Relaxed structures from a DFT study of a free-standing (100) film of 2 cation layers cut from body-centred tetragonal (P42/mnm) AlN; indexed on a 5.3 × 5.3 × 3.1 Å cell, bare

They can include metastable forms, forms that only their symmetry keeps from distorting, and reference structures, such as a clean host or a free molecule. Many lattices were held, and may come from another functional. Learned potentials proposed many of the starting structures, and made any amorphous part.

A bulk crystal (AlN), relaxed in r2SCAN+rVV10 with the lattice free:
{"group": "P4_2/mnm", "cell": {"a": 5.274, "c": 3.097}, "sites": [["Al", "4f", 0.1768, 0.8232, 0.5], ["N", "4g", 0.185, 0.185, 0.5]]}

A film (4 Al and 4 N atoms), relaxed in r2SCAN+rVV10:
8
Lattice="3.0968 0 0 0 5.2741 0 0 0 16.3" pbc="T T F"
N 3.095 1.752 7.006
N 1.547 4.389 7.004
Al 1.547 0.887 7.118
Al 3.095 3.524 7.119
Al 3.095 1.755 9.18
Al 1.547 4.393 9.182
N 1.547 0.891 9.296
N 3.095 3.528 9.294

A bulk crystal (AlN), relaxed in r2SCAN+rVV10 with the lattice free:
{"group": "P6_3/mmc", "cell": {"a": 3.288, "c": 4.123}, "sites": [["Al", "2c", "1/3", "2/3", 0.25], ["N", "2d", "1/3", "2/3", 0.75]]}

A bulk crystal (AlN), relaxed in r2SCAN+rVV10 with the lattice free:
{"group": "F-43m", "cell": {"a": 4.362}, "sites": [["Al", "4a", 0, 0, 0], ["N", "4d", 0.25, 0.25, 0.75]]}

A bulk crystal (AlN), relaxed in r2SCAN+rVV10 with the lattice free:
{"group": "Fm-3m", "cell": {"a": 4.03}, "sites": [["Al", "4a", 0, 0, 0], ["N", "4b", 0, 0, 0.5]]}
